Relaxed structures: P-421c Pd4Se(110) on Fddd TiSi2(111)

1 cell of Pd4Se(110) on 2 of TiSi2(111), with [001] along [01-1]; the film is strained by +4.9% and +1.6% in the plane and −3.4% along its normal. The learned potential PET-MAD placed the film on the substrate, for up to three pairs of terminations. DFT then relaxed up to 6 Å on each side of the interface, with the rest of the substrate held and the rest of the film rigid, and the same atoms of each slab alone.

The interface (32 Pd, 8 Se, 32 Si and 16 Ti atoms), relaxed in r2SCAN+rVV10:
88
Lattice="-3.557 4.729 0 -5.956 -4.729 0 0 0 40.96" pbc="T T F"
Si -7.118 -0.76 6.574
Si -2.362 -0.76 6.574
Si -5.821 -2.696 7.153
Si -4.622 2.034 7.153
Ti -4.694 -0.42 7.497
Ti -3.495 4.309 7.497
Ti -7.077 1.538 8.297
Ti -2.32 1.538 8.297
Si -7.031 -0.974 8.909
Si -2.275 -0.974 8.909
Si -5.867 -3.79 9.639
Si -4.668 0.939 9.639
Si -4.738 -1.561 9.911
Si -3.538 3.168 9.911
Si -7.139 0.414 10.885
Si -2.383 0.414 10.885
Ti -7.081 -2.147 11.195
Ti -5.882 2.582 11.195
Ti -4.715 -0.218 12.102
Ti -3.515 4.511 12.102
Si -4.694 -2.74 12.426
Si -3.495 1.989 12.426
Si -7.072 -0.826 13.355
Si -2.316 -0.826 13.355
Si -5.935 1.402 13.636
Si -1.179 1.402 13.636
Si -4.756 -1.414 14.565
Si -3.557 3.315 14.565
Ti -8.293 0.793 14.889
Ti -3.536 0.793 14.889
Ti -7.114 -2.024 15.825
Ti -5.918 2.7 15.841
Si -5.885 0.176 16.127
Si -1.132 0.184 16.142
Si -4.687 -2.591 17.082
Si -3.488 2.125 17.058
Si -8.311 -0.386 17.331
Si -3.545 -0.366 17.359
Si -5.93 1.491 18.221
Si -1.17 1.5 18.256
Ti -5.9 -1.013 18.7
Ti -4.706 3.719 18.664
Ti -4.851 -3.79 19.479
Ti -3.543 1 19.515
Si -8.217 -1.601 19.712
Si -3.644 -1.456 19.907
Pd -5.975 1.406 20.675
Si -1.785 -0.25 21.086
Pd -9.04 -0.355 21.627
Pd -4.949 -2.365 21.707
Pd -1.736 1.989 21.783
Pd -4.015 0.166 22.022
Si -6.466 -0.498 22.145
Pd -2.187 -1.633 22.922
Se -3.636 2.077 23.665
Pd -0.608 0.656 24.023
Se -4.419 -2.971 24.129
Pd -7.747 -1.167 24.11
Pd -5.782 0.629 24.175
Pd -3.156 0.095 24.962
Pd -4.704 2.768 25.724
Pd -5.339 -1.546 25.779
Pd -2.093 2.398 26.643
Pd -5.694 -4.178 26.67
Se -6.853 -0.163 27.121
Se -2.095 -0.162 27.135
Pd -3.295 -2.328 27.608
Pd -4.496 0.553 27.584
Pd -6.016 -2.075 28.538
Pd -4.007 3.274 28.531
Pd -7.793 0.294 29.306
Pd -2.234 0.907 29.315
Pd -5.09 0.033 30.234
Pd -2.742 -1.8 30.266
Se -5.076 -2.512 30.738
Se -3.931 2.172 30.715
Pd -7.556 -1.809 31.115
Pd -0.326 0.094 31.125
Pd -2.982 0.355 32.132
Pd -7.051 0.864 32.117
Pd -5.423 -1.41 32.862
Pd -4.784 2.888 32.868
Pd -5.779 -4.14 33.805
Pd -2.106 2.46 33.819
Se -6.992 -0.081 34.4
Se -2.175 -0.053 34.426
Pd -3.388 -2.28 34.477
Pd -4.58 0.647 34.451

The strained slab of P-421c Pd4Se(110) alone (32 Pd and 8 Se atoms), relaxed in r2SCAN+rVV10:
40
Lattice="-3.557 4.729 0 -5.956 -4.729 0 0 0 25.6" pbc="T T F"
Pd -3.589 4.041 6.477
Pd -6.609 -1.777 6.562
Pd -2.292 0.855 6.725
Pd -7.408 0.806 6.804
Pd -4.973 0.236 7.711
Pd -2.359 -1.603 7.767
Se -4.731 -2.136 8.007
Se -3.65 2.259 8.041
Pd -6.405 -3.724 8.777
Pd -7.869 -1.006 8.87
Pd -2.968 0.392 9.645
Pd -6.667 1.271 9.679
Pd -5.057 -1.419 10.327
Pd -4.431 2.879 10.312
Pd -5.403 -4.091 11.28
Pd -7.758 -2.244 11.254
Se -6.562 -0.077 11.731
Se -1.803 -0.076 11.745
Pd -3.003 -2.241 12.218
Pd -4.205 0.64 12.194
Pd -5.725 -1.988 13.148
Pd -3.716 3.361 13.141
Pd -7.502 0.38 13.916
Pd -1.943 0.994 13.925
Pd -4.798 0.12 14.844
Pd -2.451 -1.713 14.876
Se -4.785 -2.426 15.348
Se -3.64 2.259 15.325
Pd -5.991 -4.548 15.735
Pd -7.265 -1.722 15.726
Pd -2.69 0.442 16.742
Pd -6.76 0.951 16.727
Pd -5.132 -1.323 17.473
Pd -4.493 2.974 17.479
Pd -5.487 -4.053 18.415
Pd -7.771 -2.183 18.429
Se -6.701 0.006 19.01
Se -1.884 0.034 19.036
Pd -3.097 -2.193 19.087
Pd -4.289 0.733 19.061

The interface (32 Pd, 8 Se, 32 Si and 16 Ti atoms), relaxed in r2SCAN+rVV10:
88
Lattice="-3.557 4.729 0 -5.956 -4.729 0 0 0 40.96" pbc="T T F"
Si -7.118 -0.76 6.534
Si -2.362 -0.76 6.534
Si -5.821 -2.696 7.112
Si -4.622 2.034 7.112
Ti -4.694 -0.42 7.457
Ti -3.495 4.309 7.457
Ti -7.077 1.538 8.257
Ti -2.32 1.538 8.257
Si -7.031 -0.974 8.868
Si -2.275 -0.974 8.868
Si -5.867 -3.79 9.598
Si -4.668 0.939 9.598
Si -4.738 -1.561 9.87
Si -3.538 3.168 9.87
Si -7.139 0.414 10.845
Si -2.383 0.414 10.845
Ti -7.081 -2.147 11.155
Ti -5.882 2.582 11.155
Ti -4.715 -0.218 12.061
Ti -3.515 4.511 12.061
Si -4.694 -2.74 12.385
Si -3.495 1.989 12.385
Si -7.072 -0.826 13.314
Si -2.316 -0.826 13.314
Si -5.935 1.402 13.595
Si -1.179 1.402 13.595
Si -4.756 -1.414 14.524
Si -3.557 3.315 14.524
Ti -8.293 0.793 14.848
Ti -3.536 0.793 14.848
Ti -7.124 -2.011 15.778
Ti -5.929 2.718 15.781
Si -5.898 0.204 16.105
Si -1.15 0.19 16.107
Si -4.712 -2.608 17.025
Si -3.531 2.138 17.034
Si -8.342 -0.381 17.3
Si -3.585 -0.374 17.301
Si -1.157 1.506 18.207
Si -5.951 1.545 18.288
Ti -5.943 -0.962 18.531
Ti -4.73 3.757 18.654
Ti -8.333 0.902 19.469
Ti -3.594 0.901 19.48
Si -3.685 -1.621 19.73
Si -2.346 3.081 19.686
Si -1.198 1.016 20.715
Si -5.841 1.096 20.918
Pd -6.403 -1.342 21.136
Pd -2.234 -1.014 21.44
Pd -9.021 -0.506 21.695
Pd -4.283 -2.815 21.999
Pd -3.727 1.552 22.027
Pd -6.973 -3.311 23.03
Pd -5.941 0.393 23.249
Se -3.705 -0.734 23.512
Se -8.001 -1.196 23.887
Pd -4.681 3.633 24.08
Pd -4.828 -3.719 24.799
Pd -3.096 1.258 24.901
Pd -3.445 -1.423 25.88
Pd -5.848 0.421 25.966
Se -5.863 -2.116 26.365
Se -4.63 2.619 26.367
Pd -8.238 -1.372 26.781
Pd -1.081 0.477 26.805
Pd -3.803 0.729 27.734
Pd -7.75 1.35 27.728
Pd -5.977 -1.017 28.512
Pd -5.58 3.098 28.503
Pd -2.858 2.838 29.43
Pd -6.459 -3.738 29.457
Se -7.618 0.276 29.908
Se -2.859 0.277 29.922
Pd -4.061 -1.869 30.331
Pd -5.278 0.989 30.296
Pd -6.698 -1.461 31.499
Pd -1.375 -1.044 31.49
Pd -5.188 -3.797 31.92
Pd -3.122 1.594 31.908
Pd -3.97 -0.925 32.894
Pd -6.11 1.122 32.883
Pd -8.712 -1.058 33.733
Pd -1.269 1.049 33.764
Se -6.252 -1.247 33.933
Se -5.279 3.308 33.93
Pd -4.675 -3.08 34.477
Pd -3.92 1.304 34.493

The strained slab of P-421c Pd4Se(110) alone (32 Pd and 8 Se atoms), relaxed in r2SCAN+rVV10:
40
Lattice="-3.557 4.729 0 -5.956 -4.729 0 0 0 25.92" pbc="T T F"
Pd -2.158 -1.041 6.662
Pd -6.466 -0.678 6.666
Se -4.476 -3.529 7.12
Se -3.486 1.018 7.108
Pd -6.92 -3.419 7.435
Pd -3.051 3.435 7.392
Pd -4.33 -1.25 8.228
Pd -5.701 1.429 8.204
Pd -6.958 -1.406 9.191
Pd -1.346 -0.745 9.214
Pd -4.912 -3.818 9.579
Pd -3.143 1.341 9.591
Pd -3.502 -1.322 10.799
Pd -5.863 0.536 10.758
Se -5.844 -2.091 11.186
Se -4.613 2.653 11.169
Pd -8.242 -1.328 11.622
Pd -1.085 0.52 11.647
Pd -3.806 0.773 12.576
Pd -7.754 1.393 12.569
Pd -2.027 -1.588 13.345
Pd -5.98 -0.974 13.353
Pd -6.462 -3.694 14.299
Pd -2.861 2.881 14.272
Se -7.622 0.32 14.75
Se -2.863 0.321 14.764
Pd -5.282 1.032 15.137
Pd -4.065 -1.825 15.173
Pd -6.701 -1.418 16.34
Pd -1.378 -1.001 16.331
Pd -3.126 1.638 16.75
Pd -5.191 -3.754 16.762
Pd -3.974 -0.882 17.736
Pd -6.114 1.166 17.725
Pd -8.716 -1.015 18.574
Pd -1.273 1.093 18.605
Se -6.255 -1.204 18.775
Se -5.282 3.351 18.772
Pd -4.678 -3.037 19.318
Pd -3.924 1.348 19.334

The interface (32 Pd, 8 Se, 32 Si and 16 Ti atoms), relaxed in r2SCAN+rVV10:
88
Lattice="-3.557 4.729 0 -5.956 -4.729 0 0 0 43.2" pbc="T T F"
Si -7.118 -0.76 7.529
Si -2.362 -0.76 7.529
Si -5.821 -2.696 8.107
Si -4.622 2.034 8.107
Ti -4.694 -0.42 8.452
Ti -3.495 4.309 8.452
Ti -7.077 1.538 9.252
Ti -2.32 1.538 9.252
Si -7.031 -0.974 9.863
Si -2.275 -0.974 9.863
Si -5.867 -3.79 10.594
Si -4.668 0.939 10.594
Si -4.738 -1.561 10.866
Si -3.538 3.168 10.866
Si -7.139 0.414 11.84
Si -2.383 0.414 11.84
Ti -7.081 -2.147 12.15
Ti -5.882 2.582 12.15
Ti -4.715 -0.218 13.057
Ti -3.515 4.511 13.057
Si -4.694 -2.74 13.381
Si -3.495 1.989 13.381
Si -7.072 -0.826 14.31
Si -2.316 -0.826 14.31
Si -5.935 1.402 14.591
Si -1.179 1.402 14.591
Si -4.756 -1.414 15.52
Si -3.557 3.315 15.52
Ti -8.293 0.793 15.844
Ti -3.536 0.793 15.844
Ti -7.114 -2.026 16.791
Ti -5.914 2.7 16.798
Si -5.894 0.179 17.099
Si -1.137 0.192 17.086
Si -4.706 -2.593 18.027
Si -3.495 2.114 18.006
Si -8.346 -0.347 18.247
Si -3.588 -0.351 18.271
Si -5.878 1.435 19.258
Si -1.15 1.453 19.264
Ti -4.746 3.698 19.523
Ti -5.931 -1.034 19.644
Si -2.409 3.134 20.399
Ti -4.809 -3.799 20.457
Si -3.502 -1.615 20.506
Ti -3.584 0.881 20.556
Si -4.247 3.939 22.05
Si -5.073 -0.505 22.222
Pd -7.442 -0.765 22.45
Se -7.006 1.671 22.649
Se -2.313 1.614 22.706
Pd -5.851 -3.019 22.853
Pd -4.638 1.752 23.349
Pd -2.898 -0.695 23.382
Pd -3.539 4.23 24.322
Pd -5.594 -0.888 24.502
Pd -7.248 1.271 25.079
Pd -1.729 1.753 25.108
Pd -2.179 -0.918 26.071
Pd -4.497 1.019 26.105
Se -4.523 -1.616 26.6
Se -3.317 3.15 26.557
Pd -5.75 -3.746 27.017
Pd -6.939 -0.862 27.012
Pd -2.468 1.216 27.96
Pd -6.415 1.836 27.953
Pd -4.642 -0.531 28.738
Pd -4.245 3.584 28.729
Pd -5.124 -3.252 29.683
Pd -7.479 -1.405 29.656
Se -6.283 0.763 30.134
Se -1.524 0.764 30.148
Pd -2.724 -1.401 30.621
Pd -3.926 1.479 30.597
Pd -5.347 -0.948 31.641
Pd -3.578 4.12 31.68
Pd -7.457 1.336 32.215
Pd -1.655 2.007 32.201
Pd -2.703 -0.475 33.139
Pd -4.806 1.588 33.091
Se -4.811 -1.45 33.97
Pd -7.142 -0.731 34.057
Se -3.666 3.466 34.073
Pd -5.879 -3.614 34.207
Pd -2.455 1.646 34.929
Pd -6.764 1.826 34.964
Pd -4.638 0.291 35.543
Pd -1.726 -0.804 35.758

The strained slab of P-421c Pd4Se(110) alone (32 Pd and 8 Se atoms), relaxed in r2SCAN+rVV10:
40
Lattice="-3.557 4.729 0 -5.956 -4.729 0 0 0 26.88" pbc="T T F"
Pd -5.137 -3.187 7.002
Pd -7.545 -1.394 6.983
Se -6.282 0.84 7.013
Se -1.595 0.8 7.022
Pd -2.691 -1.397 7.701
Pd -3.916 1.468 7.69
Pd -5.406 -0.965 8.588
Pd -3.599 4.237 8.593
Pd -7.159 1.176 9.31
Pd -1.613 1.77 9.325
Pd -2.155 -0.924 10.327
Pd -4.466 0.973 10.296
Se -4.486 -1.666 10.715
Se -3.251 3.09 10.696
Pd -5.656 -3.8 11.228
Pd -6.872 -0.923 11.203
Pd -2.408 1.164 12.122
Pd -6.355 1.784 12.116
Pd -4.582 -0.582 12.9
Pd -4.185 3.533 12.891
Pd -5.064 -3.303 13.845
Pd -7.418 -1.457 13.819
Se -6.223 0.711 14.296
Se -1.464 0.712 14.31
Pd -2.664 -1.453 14.783
Pd -3.865 1.428 14.759
Pd -5.287 -0.999 15.803
Pd -3.518 4.068 15.842
Pd -7.397 1.284 16.377
Pd -1.595 1.955 16.363
Pd -2.642 -0.527 17.301
Pd -4.746 1.536 17.253
Se -4.751 -1.502 18.133
Pd -7.081 -0.783 18.219
Se -3.606 3.415 18.236
Pd -5.819 -3.665 18.37
Pd -2.395 1.594 19.091
Pd -6.704 1.775 19.126
Pd -4.578 0.24 19.706
Pd -1.666 -0.855 19.921
